Relaxed structures from a DFT study of a single Al adatom at a close-packed step of Al(100)

They can include metastable forms and reference structures, such as a clean host or a free molecule. Learned potentials proposed many of the starting structures, and made any amorphous part.

A clean slab (Al80), relaxed in r2SCAN+rVV10 with the first 40 atoms held:
80
Lattice="11.284 0 0 1.4105 12.8503 0 0 0 23.8" pbc="T T F"
Al 1.411 8.515 2
Al 4.231 8.515 2
Al 7.052 8.515 2
Al 9.873 8.515 2
Al 1.411 11.302 2.438
Al 4.231 11.302 2.438
Al 7.052 11.302 2.438
Al 9.874 11.302 2.438
Al 2.821 1.239 2.876
Al 5.642 1.239 2.876
Al 8.463 1.239 2.876
Al 11.284 1.239 2.876
Al 2.821 4.025 3.314
Al 5.642 4.025 3.314
Al 8.463 4.025 3.314
Al 11.284 4.025 3.314
Al 2.821 6.812 3.752
Al 5.642 6.812 3.752
Al 8.463 6.812 3.752
Al 11.284 6.812 3.752
Al 2.821 9.599 4.189
Al 5.642 9.599 4.189
Al 8.463 9.599 4.189
Al 11.284 9.599 4.189
Al 2.821 12.386 4.627
Al 5.642 12.386 4.627
Al 8.463 12.386 4.627
Al 11.284 12.386 4.627
Al 1.411 2.322 5.065
Al 4.232 2.322 5.065
Al 7.053 2.322 5.065
Al 9.874 2.322 5.065
Al 1.411 5.109 5.503
Al 4.232 5.109 5.503
Al 7.053 5.109 5.503
Al 9.873 5.109 5.503
Al 1.411 7.896 5.941
Al 4.231 7.896 5.941
Al 7.053 7.896 5.941
Al 9.874 7.896 5.941
Al 1.414 10.676 6.421
Al 4.235 10.676 6.421
Al 7.056 10.676 6.421
Al 9.877 10.676 6.421
Al 2.822 0.581 6.845
Al 5.643 0.581 6.845
Al 8.464 0.581 6.845
Al 11.285 0.581 6.845
Al 2.823 3.359 7.259
Al 5.644 3.359 7.259
Al 8.465 3.359 7.259
Al 11.286 3.359 7.259
Al 2.826 6.136 7.696
Al 5.647 6.136 7.696
Al 8.468 6.136 7.696
Al 11.289 6.136 7.696
Al 2.827 8.9 8.123
Al 5.648 8.9 8.123
Al 8.469 8.9 8.123
Al 11.29 8.9 8.123
Al 2.825 11.714 8.727
Al 5.646 11.714 8.727
Al 8.467 11.714 8.727
Al 11.288 11.714 8.727
Al 1.418 1.657 9.064
Al 4.239 1.657 9.064
Al 7.06 1.657 9.064
Al 9.881 1.657 9.064
Al 1.413 4.426 9.481
Al 4.234 4.426 9.481
Al 7.055 4.426 9.481
Al 9.876 4.426 9.481
Al 1.415 7.18 9.93
Al 4.236 7.18 9.93
Al 7.057 7.18 9.93
Al 9.878 7.18 9.93
Al 1.42 9.903 10.329
Al 4.241 9.903 10.329
Al 7.062 9.903 10.329
Al 9.883 9.903 10.329

A clean slab (Al80), relaxed in PBEsol with the first 40 atoms held:
80
Lattice="11.3542 0 0 1.4193 12.9302 0 0 0 23.948" pbc="T T F"
Al 1.419 8.568 2.012
Al 4.258 8.568 2.012
Al 7.096 8.568 2.012
Al 9.935 8.568 2.012
Al 1.419 11.372 2.453
Al 4.258 11.372 2.453
Al 7.096 11.372 2.453
Al 9.935 11.372 2.453
Al 2.838 1.246 2.894
Al 5.677 1.246 2.894
Al 8.516 1.246 2.894
Al 11.354 1.246 2.894
Al 2.838 4.05 3.334
Al 5.677 4.05 3.334
Al 8.516 4.05 3.334
Al 11.354 4.05 3.334
Al 2.838 6.855 3.775
Al 5.677 6.855 3.775
Al 8.516 6.855 3.775
Al 11.354 6.855 3.775
Al 2.838 9.659 4.216
Al 5.677 9.659 4.216
Al 8.516 9.659 4.216
Al 11.354 9.659 4.216
Al 2.838 12.463 4.656
Al 5.677 12.463 4.656
Al 8.516 12.463 4.656
Al 11.354 12.463 4.656
Al 1.419 2.337 5.097
Al 4.258 2.337 5.097
Al 7.096 2.337 5.097
Al 9.935 2.337 5.097
Al 1.419 5.141 5.537
Al 4.258 5.141 5.537
Al 7.096 5.141 5.537
Al 9.935 5.141 5.537
Al 1.419 7.945 5.978
Al 4.258 7.945 5.978
Al 7.096 7.945 5.978
Al 9.935 7.945 5.978
Al 1.422 10.74 6.462
Al 4.26 10.74 6.462
Al 7.099 10.74 6.462
Al 9.937 10.74 6.462
Al 2.84 0.576 6.883
Al 5.679 0.576 6.883
Al 8.517 0.576 6.883
Al 11.356 0.576 6.883
Al 2.841 3.369 7.297
Al 5.68 3.369 7.297
Al 8.518 3.369 7.297
Al 11.357 3.369 7.297
Al 2.843 6.163 7.737
Al 5.682 6.163 7.737
Al 8.52 6.163 7.737
Al 11.359 6.163 7.737
Al 2.843 8.943 8.166
Al 5.681 8.943 8.166
Al 8.52 8.943 8.166
Al 11.359 8.943 8.166
Al 2.84 11.781 8.797
Al 5.679 11.781 8.797
Al 8.517 11.781 8.797
Al 11.356 11.781 8.797
Al 1.427 1.65 9.117
Al 4.265 1.65 9.117
Al 7.104 1.65 9.117
Al 9.942 1.65 9.117
Al 1.422 4.434 9.533
Al 4.261 4.434 9.533
Al 7.099 4.434 9.533
Al 9.938 4.434 9.533
Al 1.423 7.201 9.987
Al 4.261 7.201 9.987
Al 7.1 7.201 9.987
Al 9.938 7.201 9.987
Al 1.426 9.931 10.379
Al 4.264 9.931 10.379
Al 7.103 9.931 10.379
Al 9.942 9.931 10.379

A clean slab (Al80), relaxed in RPBE with the first 40 atoms held:
80
Lattice="11.4993 0 0 1.4374 13.0955 0 0 0 24.2541" pbc="T T F"
Al 1.437 8.678 2.038
Al 4.312 8.678 2.038
Al 7.187 8.678 2.038
Al 10.062 8.678 2.038
Al 1.437 11.518 2.484
Al 4.312 11.518 2.484
Al 7.187 11.518 2.484
Al 10.062 11.518 2.484
Al 2.875 1.262 2.931
Al 5.75 1.262 2.931
Al 8.624 1.262 2.931
Al 11.499 1.262 2.931
Al 2.875 4.102 3.377
Al 5.75 4.102 3.377
Al 8.625 4.102 3.377
Al 11.499 4.102 3.377
Al 2.875 6.942 3.823
Al 5.75 6.942 3.823
Al 8.625 6.942 3.823
Al 11.499 6.942 3.823
Al 2.875 9.782 4.269
Al 5.75 9.782 4.269
Al 8.624 9.782 4.269
Al 11.499 9.782 4.269
Al 2.875 12.622 4.716
Al 5.75 12.622 4.716
Al 8.625 12.622 4.716
Al 11.499 12.622 4.716
Al 1.437 2.367 5.162
Al 4.312 2.367 5.162
Al 7.187 2.367 5.162
Al 10.062 2.367 5.162
Al 1.437 5.207 5.608
Al 4.312 5.207 5.608
Al 7.187 5.207 5.608
Al 10.062 5.207 5.608
Al 1.437 8.047 6.054
Al 4.312 8.047 6.054
Al 7.187 8.047 6.054
Al 10.062 8.047 6.054
Al 1.44 10.87 6.546
Al 4.315 10.87 6.546
Al 7.19 10.87 6.546
Al 10.065 10.87 6.546
Al 2.877 0.573 6.969
Al 5.752 0.573 6.969
Al 8.627 0.573 6.969
Al 11.502 0.573 6.969
Al 2.878 3.401 7.39
Al 5.753 3.401 7.39
Al 8.628 3.401 7.39
Al 11.502 3.401 7.39
Al 2.88 6.23 7.835
Al 5.754 6.23 7.835
Al 8.629 6.23 7.835
Al 11.504 6.23 7.835
Al 2.879 9.042 8.273
Al 5.754 9.042 8.273
Al 8.629 9.042 8.273
Al 11.504 9.042 8.273
Al 2.877 11.913 8.917
Al 5.751 11.913 8.917
Al 8.626 11.913 8.917
Al 11.501 11.913 8.917
Al 1.446 1.652 9.235
Al 4.321 1.652 9.235
Al 7.195 1.652 9.235
Al 10.07 1.652 9.235
Al 1.441 4.473 9.657
Al 4.316 4.473 9.657
Al 7.191 4.473 9.657
Al 10.066 4.473 9.657
Al 1.441 7.274 10.121
Al 4.316 7.274 10.121
Al 7.191 7.274 10.121
Al 10.066 7.274 10.121
Al 1.444 10.038 10.52
Al 4.319 10.038 10.52
Al 7.194 10.038 10.52
Al 10.069 10.038 10.52
